Relaxed structures from a DFT study of interstitial H at the triple Shockley stacking fault (5,3) on (0001) in SiC (P63mc); 4H polytype

They can include metastable forms, forms that only their symmetry keeps from distorting, and reference structures, such as a clean host or a free molecule. Many lattices were held, and may come from another functional. Learned potentials proposed many of the starting structures, and made any amorphous part.

A periodic cell with the fault and a point defect at one site (144 C, 1 H and 144 Si atoms, charge +1), relaxed in r2SCAN:
289
Lattice="9.2277 -5.3276 0 0 10.6552 0 -1.538 -0.8879 30.1988" pbc="T T T"
Si 7.68 -2.666 -0.002
Si 6.147 -0.004 -0.002
Si 9.22 -0.001 0
Si 7.684 2.662 0
Si 3.069 5.327 -0.002
Si 6.146 5.325 0
Si 1.53 7.985 -0.002
Si 4.608 7.986 0
C 4.607 -2.666 1.9
C 7.679 -2.666 1.896
C -0.009 -0.004 1.895
C 3.066 -0.03 1.883
C 6.147 -0.005 1.897
C 1.508 2.67 1.884
C 4.598 2.656 1.893
C 7.679 2.66 1.899
C -0.006 5.324 1.9
C 3.068 5.327 1.897
C 6.143 5.322 1.899
C 1.529 7.985 1.896
Si 3.021 1.742 2.332
Si 6.145 -3.555 2.523
Si 1.519 -0.903 2.515
Si 4.62 -0.896 2.524
Si 7.686 -0.892 2.524
Si -0.023 1.769 2.515
Si 6.153 1.763 2.52
Si 1.534 4.449 2.525
Si 7.68 4.435 2.523
Si 4.603 4.45 2.52
Si -0.007 7.1 2.523
Si 3.069 7.104 2.524
H 3.863 2.276 3.765
C 6.156 -3.552 4.41
C 1.547 -0.88 4.401
C 4.616 -0.893 4.414
C 7.69 -0.886 4.411
C 0.007 1.783 4.401
C 6.147 1.773 4.416
C 1.533 4.446 4.415
C 4.606 4.439 4.417
C 7.688 4.44 4.41
C 0.001 7.11 4.41
C 3.076 7.105 4.411
C 3.125 1.803 4.453
Si 7.691 -4.441 5.047
Si 1.516 0.88 5.027
Si -0.002 8.884 5.047
Si 3.079 -1.779 5.05
Si 6.159 -1.782 5.051
Si 4.665 0.841 5.107
Si 7.697 0.89 5.05
Si -0.004 3.559 5.051
Si 3.058 3.625 5.113
Si 6.154 3.554 5.057
Si 1.535 6.228 5.051
Si 4.618 6.224 5.05
C 7.697 -4.437 6.934
C 3.081 -1.774 6.937
C 6.156 -1.774 6.939
C 1.556 0.9 6.91
C 7.694 0.892 6.938
C 0.003 3.557 6.937
C 6.154 3.554 6.943
C 1.54 6.22 6.939
C 4.619 6.219 6.938
C 0.005 8.886 6.934
C 4.625 0.884 6.964
C 3.077 3.566 6.968
Si 6.158 -3.549 7.57
Si 1.546 -0.884 7.562
Si 4.619 -0.897 7.583
Si 7.692 -0.884 7.571
Si 0.006 1.783 7.562
Si 3.083 1.781 7.578
Si 6.164 1.781 7.582
Si 7.695 4.444 7.571
Si 1.531 4.451 7.585
Si 4.624 4.451 7.583
Si 0.004 7.11 7.57
Si 3.08 7.105 7.571
C 1.541 -0.882 9.443
C 0.006 1.777 9.443
C 6.156 -3.551 9.45
C 4.617 -0.889 9.457
C 7.692 -0.885 9.451
C 3.078 1.778 9.452
C 6.156 1.778 9.457
C 1.537 4.444 9.458
C 4.618 4.443 9.457
C 7.693 4.442 9.45
C 0.002 7.108 9.45
C 3.079 7.106 9.451
Si 4.617 -2.665 10.087
Si 7.694 -2.662 10.081
Si 0.003 0.003 10.081
Si 3.078 0.001 10.085
Si 6.155 0.001 10.087
Si 1.539 2.667 10.085
Si 4.618 2.667 10.087
Si 7.694 2.667 10.086
Si 0 5.333 10.087
Si 3.078 5.331 10.087
Si 6.157 5.331 10.087
Si 1.541 7.995 10.081
C 4.616 -2.664 11.967
C 7.693 -2.663 11.963
C 0.003 0.002 11.963
C 3.077 0.001 11.965
C 6.154 0.001 11.967
C 1.539 2.665 11.965
C 4.615 2.665 11.966
C 7.692 2.666 11.967
C 0.001 5.33 11.967
C 3.077 5.329 11.967
C 6.154 5.329 11.967
C 1.54 7.994 11.963
Si 7.692 -4.439 12.596
Si 3.078 -1.775 12.596
Si 6.154 -1.776 12.596
Si 1.539 0.889 12.596
Si 4.615 0.889 12.597
Si 7.691 0.89 12.598
Si 0.001 3.553 12.596
Si 3.077 3.553 12.597
Si 6.154 3.553 12.597
Si 1.539 6.218 12.596
Si 4.616 6.216 12.598
Si 0.002 8.881 12.596
C 7.691 -4.439 14.479
C 3.077 -1.776 14.479
C 6.153 -1.776 14.479
C 1.539 0.888 14.479
C 4.614 0.888 14.479
C 7.69 0.889 14.48
C 0.001 3.552 14.479
C 3.077 3.552 14.479
C 6.153 3.552 14.48
C 1.539 6.217 14.479
C 4.615 6.215 14.48
C 0.001 8.88 14.478
Si 6.153 -3.552 15.107
Si 1.539 -0.888 15.107
Si 4.615 -0.888 15.107
Si 7.69 -0.888 15.107
Si 0.001 1.776 15.107
Si 3.076 1.776 15.107
Si 6.152 1.776 15.108
Si 1.538 4.44 15.107
Si 4.614 4.44 15.108
Si 7.691 4.44 15.107
Si 0.001 7.104 15.107
Si 3.077 7.104 15.107
C 6.152 -3.553 16.991
C 1.538 -0.889 16.991
C 4.614 -0.889 16.991
C 7.69 -0.889 16.991
C 0 1.775 16.991
C 3.076 1.775 16.991
C 6.152 1.775 16.992
C 1.538 4.439 16.991
C 4.614 4.439 16.992
C 7.69 4.439 16.991
C 0 7.103 16.991
C 3.076 7.103 16.991
Si 4.614 -2.665 17.622
Si 7.69 -2.665 17.622
Si 0 -0.001 17.622
Si 3.076 -0.001 17.622
Si 6.152 -0.001 17.622
Si 1.538 2.663 17.622
Si 4.613 2.663 17.623
Si 7.689 2.663 17.622
Si 0 5.327 17.622
Si 3.076 5.327 17.622
Si 6.152 5.327 17.622
Si 1.538 7.991 17.622
C 4.612 -2.665 19.514
C 7.688 -2.665 19.514
C -0.002 -0.002 19.514
C 3.074 -0.002 19.514
C 6.15 -0.002 19.514
C 1.536 2.662 19.514
C 4.612 2.662 19.514
C 7.688 2.662 19.514
C -0.002 5.326 19.514
C 3.074 5.326 19.514
C 6.15 5.326 19.514
C 1.536 7.99 19.514
Si 6.15 -3.554 20.136
Si 1.536 -0.89 20.136
Si 4.612 -0.89 20.136
Si 7.688 -0.89 20.136
Si -0.002 1.774 20.136
Si 3.074 1.774 20.136
Si 6.15 1.774 20.136
Si 1.536 4.438 20.136
Si 4.612 4.438 20.136
Si 7.688 4.438 20.136
Si -0.002 7.102 20.136
Si 3.074 7.102 20.136
C 6.148 -3.554 22.024
C 1.534 -0.89 22.024
C 4.61 -0.89 22.024
C 7.686 -0.891 22.024
C -0.004 1.773 22.024
C 3.072 1.773 22.024
C 6.148 1.773 22.024
C 1.534 4.437 22.024
C 4.61 4.437 22.024
C 7.686 4.437 22.024
C -0.004 7.101 22.024
C 3.072 7.101 22.024
Si 7.686 -4.442 22.647
Si 3.072 -1.778 22.647
Si 6.148 -1.778 22.646
Si 1.534 0.885 22.647
Si 4.61 0.885 22.647
Si 7.686 0.885 22.646
Si -0.004 3.549 22.647
Si 3.072 3.549 22.647
Si 6.148 3.549 22.647
Si 1.534 6.213 22.646
Si 4.61 6.213 22.646
Si -0.004 8.877 22.646
C 7.685 -4.442 24.537
C 3.071 -1.778 24.537
C 6.147 -1.778 24.537
C 1.533 0.886 24.537
C 4.609 0.885 24.537
C 7.685 0.885 24.537
C -0.005 3.549 24.537
C 3.071 3.549 24.537
C 6.147 3.549 24.537
C 1.533 6.213 24.537
C 4.609 6.213 24.537
C -0.005 8.877 24.537
Si 4.609 -2.667 25.162
Si 7.685 -2.666 25.162
Si -0.005 -0.003 25.161
Si 3.071 -0.003 25.162
Si 6.147 -0.003 25.162
Si 1.533 2.661 25.162
Si 4.609 2.661 25.162
Si 7.684 2.661 25.162
Si -0.005 5.326 25.162
Si 3.071 5.325 25.162
Si 6.146 5.325 25.162
Si 1.533 7.989 25.162
C 4.609 -2.667 27.06
C 7.683 -2.666 27.06
C -0.007 -0.003 27.06
C 3.07 -0.003 27.061
C 6.146 -0.003 27.06
C 1.531 2.661 27.061
C 4.607 2.661 27.061
C 7.682 2.66 27.06
C -0.006 5.326 27.06
C 3.07 5.325 27.06
C 6.144 5.324 27.059
C 1.532 7.988 27.06
Si 7.681 -4.443 27.673
Si 3.071 -1.781 27.674
Si 6.146 -1.779 27.678
Si 1.531 0.885 27.673
Si 4.609 0.885 27.676
Si 7.683 0.885 27.678
Si 3.07 3.55 27.676
Si 6.145 3.549 27.678
Si -0.007 3.551 27.674
Si 1.532 6.213 27.678
Si 4.607 6.212 27.678
Si -0.008 8.874 27.673
C 7.679 -4.444 29.567
C 3.073 -1.782 29.568
C 6.146 -1.778 29.572
C 1.53 0.884 29.574
C 4.609 0.884 29.571
C 7.682 0.885 29.572
C 6.144 3.548 29.572
C -0.008 3.553 29.569
C 3.069 3.551 29.571
C 1.532 6.213 29.572
C 4.607 6.212 29.572
C -0.01 8.873 29.567
Si 1.532 -0.906 30.172
Si -0.02 1.78 30.173
Si 3.076 1.777 30.179
Si 7.681 4.435 30.195

A periodic cell with the fault and a point defect at one site (144 C, 1 H and 144 Si atoms, charge +1), relaxed in r2SCAN:
289
Lattice="9.2277 -5.3276 0 0 10.6552 0 -1.538 -0.8879 30.1988" pbc="T T T"
Si 7.694 -2.668 0.008
Si 0.004 -0.004 0.008
Si 3.08 -0.004 0.008
Si 6.156 -0.004 0.008
Si 1.542 2.66 0.008
Si 4.618 2.66 0.008
Si 7.694 2.661 0.008
Si 0.004 5.324 0.008
Si 3.08 5.324 0.008
Si 6.156 5.324 0.008
Si 1.542 7.988 0.007
Si 4.618 7.987 0.007
C 4.62 -2.667 1.903
C 7.696 -2.667 1.904
C 0.006 -0.003 1.904
C 3.082 -0.004 1.903
C 6.158 -0.003 1.903
C 1.544 2.661 1.904
C 4.62 2.66 1.904
C 7.696 2.661 1.903
C 0.006 5.325 1.904
C 3.082 5.325 1.904
C 6.158 5.324 1.904
C 1.544 7.988 1.903
Si 6.158 -3.555 2.522
Si 1.544 -0.891 2.521
Si 4.62 -0.892 2.521
Si 7.696 -0.891 2.521
Si 0.006 1.773 2.521
Si 3.082 1.772 2.521
Si 6.158 1.773 2.522
Si 1.544 4.437 2.521
Si 4.62 4.437 2.521
Si 7.696 4.437 2.522
Si 0.006 7.101 2.521
Si 3.082 7.101 2.521
C 6.158 -3.555 4.414
C 1.545 -0.892 4.413
C 4.621 -0.892 4.413
C 7.696 -0.891 4.413
C 0.006 1.773 4.414
C 3.083 1.772 4.414
C 6.16 1.773 4.413
C 1.544 4.437 4.414
C 4.621 4.437 4.413
C 7.697 4.436 4.414
C 0.006 7.101 4.413
C 3.083 7.101 4.413
Si 7.695 -4.444 5.037
Si 3.083 -1.779 5.038
Si 6.159 -1.779 5.039
Si 1.545 0.883 5.034
Si 4.623 0.883 5.034
Si 7.697 0.885 5.038
Si 0.005 3.549 5.034
Si 3.084 3.549 5.034
Si 6.159 3.549 5.039
Si 1.545 6.216 5.034
Si 4.621 6.213 5.039
Si 0.007 8.876 5.039
C 7.695 -4.444 6.938
C 3.084 -1.778 6.937
C 6.159 -1.78 6.939
C 1.546 0.883 6.935
C 4.627 0.881 6.933
C 7.698 0.884 6.937
C 3.084 3.549 6.934
C 6.16 3.549 6.938
C 0.006 3.55 6.935
C 1.545 6.219 6.933
C 4.621 6.213 6.938
C 0.007 8.876 6.939
Si 0.003 1.771 7.537
Si 3.092 1.767 7.53
Si 1.545 4.447 7.531
Si 6.158 -3.554 7.557
Si 1.545 -0.894 7.555
Si 4.621 -0.893 7.558
Si 7.694 -0.889 7.555
Si 6.162 1.773 7.555
Si 4.624 4.438 7.554
Si 7.697 4.435 7.558
Si 0.005 7.101 7.557
Si 3.085 7.103 7.555
C 1.545 -0.894 9.449
C 7.694 -0.888 9.449
C 0.017 1.779 9.446
C 3.106 1.764 9.436
C 6.162 1.773 9.448
C 4.623 4.439 9.447
C 1.549 4.458 9.437
C 3.084 7.104 9.448
C 6.162 -3.554 9.452
C 4.619 -0.89 9.452
C 7.698 4.439 9.452
C 0.007 7.098 9.452
Si 1.596 2.687 9.905
Si 4.62 -2.666 10.077
Si 7.687 -2.655 10.074
Si 0.011 -0.015 10.074
Si 3.08 -0.015 10.079
Si 6.155 -0.001 10.078
Si 4.636 2.666 10.069
Si 7.697 2.66 10.077
Si -0.005 5.328 10.079
Si 3.094 5.336 10.069
Si 6.161 5.327 10.078
Si 1.544 7.985 10.078
H 0.703 2.223 11.333
C 4.612 -2.674 11.966
C 7.694 -2.665 11.973
C 0.005 -0.005 11.971
C 3.08 -0.012 11.971
C 6.15 -0.006 11.967
C 1.488 2.628 12.011
C 4.602 2.653 11.957
C 7.684 2.659 11.966
C -0.003 5.329 11.971
C 3.067 5.317 11.957
C 6.152 5.323 11.966
C 1.537 7.984 11.967
Si 7.686 -4.448 12.606
Si 3.077 -1.793 12.602
Si 6.143 -1.781 12.601
Si 4.616 0.877 12.602
Si 7.68 0.889 12.603
Si 6.149 3.548 12.598
Si 3.095 3.561 12.582
Si 1.535 6.215 12.602
Si 4.615 6.208 12.598
Si -0.004 8.866 12.601
Si 1.553 0.811 12.659
Si -0.057 3.599 12.665
C 7.685 -4.448 14.486
C 3.072 -1.786 14.485
C 6.146 -1.784 14.485
C 1.534 0.869 14.511
C 4.61 0.88 14.483
C 7.684 0.88 14.485
C -0.013 3.549 14.514
C 3.054 3.534 14.459
C 6.144 3.543 14.48
C 1.534 6.208 14.484
C 4.607 6.205 14.48
C -0.005 8.87 14.484
Si 6.145 -3.561 15.117
Si 1.533 -0.911 15.131
Si 4.608 -0.897 15.119
Si 7.672 -0.889 15.133
Si -0.011 1.763 15.129
Si 3.075 1.763 15.121
Si 6.146 1.769 15.118
Si 1.532 4.438 15.123
Si 4.606 4.43 15.107
Si 7.684 4.429 15.117
Si -0.006 7.095 15.118
Si 3.072 7.094 15.118
C 6.146 -3.561 16.996
C 1.533 -0.901 17.004
C 4.609 -0.896 16.998
C 7.682 -0.895 17.006
C -0.005 1.767 17.003
C 3.072 1.769 16.997
C 6.147 1.768 16.997
C 1.535 4.431 16.998
C 4.605 4.428 16.989
C 7.684 4.43 16.996
C -0.004 7.094 16.998
C 3.072 7.095 16.998
Si 4.609 -2.672 17.635
Si 7.683 -2.673 17.638
Si -0.006 -0.011 17.637
Si 3.072 -0.009 17.636
Si 6.145 -0.007 17.638
Si 1.534 2.655 17.636
Si 4.61 2.655 17.634
Si 7.685 2.654 17.635
Si -0.005 5.32 17.636
Si 3.072 5.32 17.634
Si 6.146 5.318 17.63
Si 1.534 7.98 17.638
C 4.611 -2.671 19.521
C 7.686 -2.672 19.523
C -0.003 -0.008 19.522
C 3.073 -0.007 19.522
C 6.148 -0.007 19.523
C 1.535 2.656 19.522
C 4.611 2.657 19.52
C 7.687 2.656 19.521
C -0.003 5.32 19.522
C 3.073 5.32 19.52
C 6.147 5.319 19.518
C 1.536 7.983 19.523
Si 7.686 4.432 20.15
Si 6.148 -3.56 20.15
Si 1.535 -0.896 20.151
Si 4.611 -0.896 20.151
Si 7.687 -0.895 20.151
Si -0.003 1.768 20.151
Si 3.073 1.769 20.151
Si 6.149 1.769 20.151
Si 1.535 4.432 20.151
Si 4.611 4.432 20.15
Si -0.003 7.096 20.151
Si 3.074 7.095 20.151
C 6.15 -3.559 22.032
C 1.537 -0.895 22.033
C 4.612 -0.895 22.033
C 7.688 -0.895 22.033
C -0.001 1.769 22.033
C 3.074 1.769 22.033
C 6.15 1.769 22.033
C 1.537 4.433 22.033
C 4.612 4.433 22.032
C 7.688 4.433 22.032
C -0.002 7.097 22.033
C 3.075 7.097 22.033
Si 7.689 -4.446 22.661
Si 3.075 -1.783 22.661
Si 6.15 -1.783 22.661
Si 1.537 0.881 22.661
Si 4.613 0.881 22.661
Si 7.688 0.881 22.661
Si -0.001 3.545 22.661
Si 3.075 3.545 22.661
Si 6.15 3.545 22.661
Si 1.537 6.209 22.661
Si 4.613 6.208 22.661
Si -0.002 8.873 22.661
C 7.69 -4.445 24.545
C 3.076 -1.781 24.545
C 6.152 -1.781 24.545
C 1.538 0.883 24.545
C 4.614 0.883 24.545
C 7.69 0.882 24.545
C 0 3.546 24.545
C 3.076 3.546 24.545
C 6.152 3.546 24.545
C 1.538 6.21 24.545
C 4.614 6.21 24.545
C 0 8.874 24.545
Si 4.614 -2.669 25.176
Si 7.69 -2.669 25.177
Si 0 -0.005 25.176
Si 3.076 -0.005 25.176
Si 6.152 -0.005 25.176
Si 1.538 2.659 25.177
Si 4.614 2.659 25.177
Si 7.69 2.659 25.176
Si 0.001 5.322 25.176
Si 3.076 5.322 25.176
Si 6.152 5.322 25.176
Si 1.538 7.986 25.176
C 4.616 -2.668 27.068
C 7.691 -2.668 27.069
C 0.002 -0.004 27.068
C 3.078 -0.005 27.068
C 6.154 -0.004 27.068
C 1.54 2.66 27.068
C 4.616 2.659 27.068
C 7.692 2.659 27.068
C 0.002 5.323 27.068
C 3.078 5.323 27.068
C 6.154 5.323 27.068
C 1.54 7.987 27.068
Si 7.692 -4.444 27.691
Si 3.078 -1.78 27.691
Si 6.153 -1.78 27.691
Si 1.54 0.884 27.691
Si 4.616 0.884 27.691
Si 7.692 0.884 27.691
Si 0.002 3.547 27.691
Si 3.078 3.547 27.691
Si 6.154 3.547 27.691
Si 1.54 6.211 27.691
Si 4.616 6.211 27.691
Si 0.002 8.875 27.691
C 7.694 -4.443 29.579
C 3.08 -1.78 29.579
C 6.155 -1.78 29.579
C 1.542 0.884 29.579
C 4.618 0.884 29.579
C 7.693 0.884 29.579
C 0.004 3.548 29.579
C 3.08 3.548 29.579
C 6.156 3.548 29.579
C 1.542 6.212 29.579
C 4.618 6.211 29.579
C 0.004 8.876 29.579

A periodic cell with the fault and a point defect at one site (144 C, 1 H and 144 Si atoms, charge +1), relaxed in r2SCAN:
289
Lattice="9.2277 -5.3276 0 0 10.6552 0 -1.538 -0.8879 30.1988" pbc="T T T"
Si 7.69 -2.668 0.003
Si 3.077 -0.004 0.003
Si 6.153 -0.004 0.003
Si 1.539 2.66 0.003
Si 4.615 2.66 0.003
Si 7.69 2.66 0.003
Si 0.001 5.323 0.003
Si 3.077 5.323 0.003
Si 6.152 5.324 0.003
Si 1.538 7.987 0.003
Si 4.614 7.987 0.003
Si 0.001 10.651 0.003
C 4.614 -2.67 1.899
C 7.691 -2.67 1.899
C 0.001 -0.006 1.899
C 3.077 -0.006 1.899
C 6.153 -0.006 1.899
C 1.539 2.658 1.899
C 4.615 2.658 1.899
C 7.691 2.658 1.899
C 0.001 5.321 1.899
C 3.077 5.322 1.899
C 6.152 5.322 1.899
C 1.539 7.985 1.899
Si 6.152 -3.558 2.517
Si 1.539 -0.894 2.516
Si 4.615 -0.894 2.517
Si 7.691 -0.894 2.517
Si 0.001 1.77 2.517
Si 3.077 1.77 2.517
Si 6.153 1.769 2.517
Si 1.539 4.433 2.517
Si 4.614 4.433 2.516
Si 7.69 4.433 2.516
Si 0.001 7.097 2.517
Si 3.076 7.097 2.517
C 6.151 -3.559 4.409
C 1.539 -0.896 4.408
C 4.615 -0.896 4.408
C 7.69 -0.896 4.409
C 0 1.768 4.409
C 3.077 1.768 4.409
C 6.152 1.767 4.408
C 1.538 4.432 4.409
C 4.613 4.432 4.408
C 7.689 4.431 4.408
C 0 7.094 4.409
C 3.076 7.094 4.408
Si 7.688 -4.447 5.029
Si 3.078 -1.786 5.03
Si 6.152 -1.784 5.034
Si 1.539 0.88 5.029
Si 4.614 0.879 5.033
Si 7.689 0.879 5.034
Si 0 3.544 5.032
Si 3.076 3.544 5.034
Si 6.149 3.542 5.029
Si 1.538 6.206 5.034
Si 4.614 6.207 5.033
Si 0 8.869 5.028
C 7.687 -4.451 6.93
C 3.081 -1.79 6.929
C 6.151 -1.786 6.934
C 1.539 0.877 6.93
C 4.613 0.876 6.932
C 7.689 0.877 6.933
C -0.001 3.543 6.933
C 3.075 3.541 6.934
C 6.145 3.537 6.928
C 1.538 6.204 6.933
C 4.614 6.204 6.932
C -0.001 8.867 6.929
Si 1.546 -0.904 7.526
Si -0.001 1.769 7.533
Si 7.68 4.423 7.525
Si -0.001 7.089 7.549
Si 6.148 -3.561 7.55
Si 4.615 -0.898 7.553
Si 7.688 -0.898 7.553
Si 3.078 1.766 7.55
Si 6.15 1.762 7.55
Si 1.538 4.429 7.552
Si 4.611 4.43 7.552
Si 3.076 7.09 7.55
C 6.147 -3.562 9.444
C 1.553 -0.913 9.432
C 4.61 -0.898 9.447
C 7.689 -0.902 9.447
C -0.001 1.753 9.441
C 3.078 1.766 9.445
C 6.149 1.762 9.443
C 1.536 4.426 9.447
C 4.614 4.43 9.447
C 7.669 4.414 9.431
C -0.001 7.09 9.443
C 3.077 7.09 9.443
Si -0.005 -0.068 9.903
Si 4.61 -2.672 10.073
Si 7.675 -2.673 10.069
Si 3.083 -0.002 10.074
Si 6.15 -0.011 10.072
Si 7.685 2.638 10.064
Si 1.551 2.655 10.069
Si 4.616 2.656 10.073
Si -0.001 5.314 10.073
Si 3.075 5.317 10.072
Si 6.141 5.325 10.074
Si 1.541 7.966 10.064
H 0.037 0.943 11.334
C 4.613 -2.665 11.962
C 7.687 -2.671 11.967
C 3.083 -0.004 11.967
C 6.155 0.001 11.961
C -0.002 0.055 12.005
C 1.54 2.655 11.968
C 4.614 2.662 11.962
C 7.691 2.674 11.953
C -0.001 5.324 11.961
C 3.072 5.329 11.961
C 6.144 5.324 11.966
C 1.538 8 11.952
Si 3.082 -1.779 12.598
Si 6.147 -1.771 12.596
Si 4.625 0.89 12.598
Si 7.692 0.887 12.593
Si 6.146 3.55 12.597
Si -0.001 3.554 12.602
Si 3.081 3.557 12.597
Si 1.535 6.213 12.593
Si 4.603 6.218 12.598
Si 0.003 8.853 12.578
Si 7.619 -4.419 12.654
Si 1.612 0.908 12.66
C 7.681 -4.432 14.506
C 3.077 -1.774 14.479
C 6.152 -1.771 14.48
C 1.548 0.895 14.509
C 4.616 0.892 14.481
C 7.691 0.894 14.475
C 0 3.555 14.481
C 3.077 3.556 14.48
C 6.152 3.554 14.479
C 1.538 6.221 14.475
C 4.613 6.219 14.481
C 0.001 8.902 14.455
Si 6.14 -3.541 15.127
Si 1.545 -0.887 15.118
Si 4.615 -0.884 15.114
Si 7.689 -0.882 15.112
Si 0 1.787 15.124
Si 3.089 1.787 15.128
Si 6.154 1.779 15.114
Si 1.539 4.445 15.113
Si 4.615 4.444 15.114
Si 7.685 4.442 15.117
Si 0.001 7.11 15.103
Si 3.075 7.106 15.114
C 6.151 -3.546 17
C 1.539 -0.885 16.994
C 4.615 -0.884 16.993
C 7.691 -0.883 16.992
C 0.002 1.781 16.998
C 3.081 1.782 17.001
C 6.155 1.78 16.993
C 1.54 4.445 16.992
C 4.617 4.443 16.993
C 7.693 4.442 16.993
C 0.002 7.113 16.985
C 3.077 7.107 16.993
Si 4.613 -2.659 17.634
Si 7.691 -2.658 17.633
Si 0.002 0.003 17.632
Si 3.079 0.004 17.632
Si 6.153 0.004 17.63
Si 1.541 2.67 17.633
Si 4.619 2.669 17.634
Si 7.692 2.667 17.63
Si 0.002 5.333 17.626
Si 3.079 5.331 17.63
Si 6.153 5.331 17.632
Si 1.54 7.994 17.63
C 4.615 -2.66 19.519
C 7.692 -2.66 19.518
C 0.002 0.003 19.517
C 3.078 0.003 19.517
C 6.154 0.003 19.517
C 1.54 2.668 19.518
C 4.618 2.667 19.519
C 7.693 2.667 19.516
C 0.002 5.332 19.514
C 3.079 5.331 19.517
C 6.155 5.331 19.517
C 1.54 7.994 19.516
Si 6.154 -3.549 20.147
Si 1.54 -0.885 20.146
Si 4.616 -0.885 20.147
Si 7.692 -0.884 20.145
Si 0.002 1.779 20.146
Si 3.079 1.779 20.147
Si 6.155 1.779 20.146
Si 1.54 4.444 20.145
Si 4.617 4.443 20.147
Si 7.692 4.442 20.146
Si 0.002 7.106 20.146
Si 3.078 7.106 20.147
C 6.153 -3.55 22.028
C 1.539 -0.887 22.028
C 4.615 -0.886 22.028
C 7.691 -0.886 22.027
C 0.001 1.777 22.028
C 3.077 1.777 22.028
C 6.154 1.777 22.028
C 1.539 4.441 22.027
C 4.615 4.441 22.029
C 7.691 4.441 22.028
C 0.001 7.105 22.028
C 3.077 7.105 22.028
Si 7.691 -4.439 22.657
Si 3.077 -1.775 22.657
Si 6.153 -1.775 22.657
Si 1.539 0.889 22.657
Si 4.615 0.889 22.657
Si 7.691 0.889 22.657
Si 0.001 3.553 22.657
Si 3.077 3.553 22.657
Si 6.153 3.553 22.657
Si 1.539 6.217 22.657
Si 4.615 6.217 22.657
Si 0.001 8.88 22.656
C 7.691 -4.44 24.54
C 3.077 -1.776 24.541
C 6.153 -1.776 24.54
C 1.539 0.888 24.54
C 4.615 0.888 24.541
C 7.691 0.888 24.54
C 0.001 3.551 24.54
C 3.077 3.552 24.54
C 6.153 3.551 24.541
C 1.539 6.215 24.54
C 4.615 6.215 24.541
C 0.001 8.879 24.54
Si 4.615 -2.664 25.172
Si 7.691 -2.664 25.172
Si 0.001 -0.001 25.172
Si 3.077 -0.001 25.172
Si 6.153 -0.001 25.172
Si 1.539 2.663 25.172
Si 4.615 2.663 25.172
Si 7.691 2.663 25.172
Si 0.001 5.327 25.172
Si 3.077 5.327 25.172
Si 6.153 5.327 25.172
Si 1.539 7.991 25.172
C 4.615 -2.666 27.064
C 7.691 -2.666 27.064
C 0.001 -0.002 27.064
C 3.077 -0.002 27.064
C 6.153 -0.002 27.064
C 1.539 2.662 27.064
C 4.615 2.662 27.064
C 7.691 2.662 27.064
C 0.001 5.326 27.064
C 3.077 5.326 27.064
C 6.153 5.326 27.064
C 1.539 7.99 27.064
Si 7.691 -4.442 27.686
Si 3.077 -1.778 27.686
Si 6.153 -1.778 27.687
Si 1.539 0.886 27.687
Si 4.615 0.886 27.686
Si 7.69 0.886 27.686
Si 0.001 3.55 27.686
Si 3.077 3.55 27.687
Si 6.153 3.55 27.687
Si 1.539 6.213 27.686
Si 4.614 6.213 27.687
Si 0.001 8.877 27.687
C 7.691 -4.443 29.574
C 3.077 -1.78 29.574
C 6.153 -1.78 29.575
C 1.539 0.884 29.574
C 4.615 0.884 29.574
C 7.69 0.884 29.574
C 0.001 3.548 29.574
C 3.077 3.548 29.575
C 6.153 3.548 29.575
C 1.538 6.212 29.574
C 4.614 6.212 29.574
C 0.001 8.876 29.575
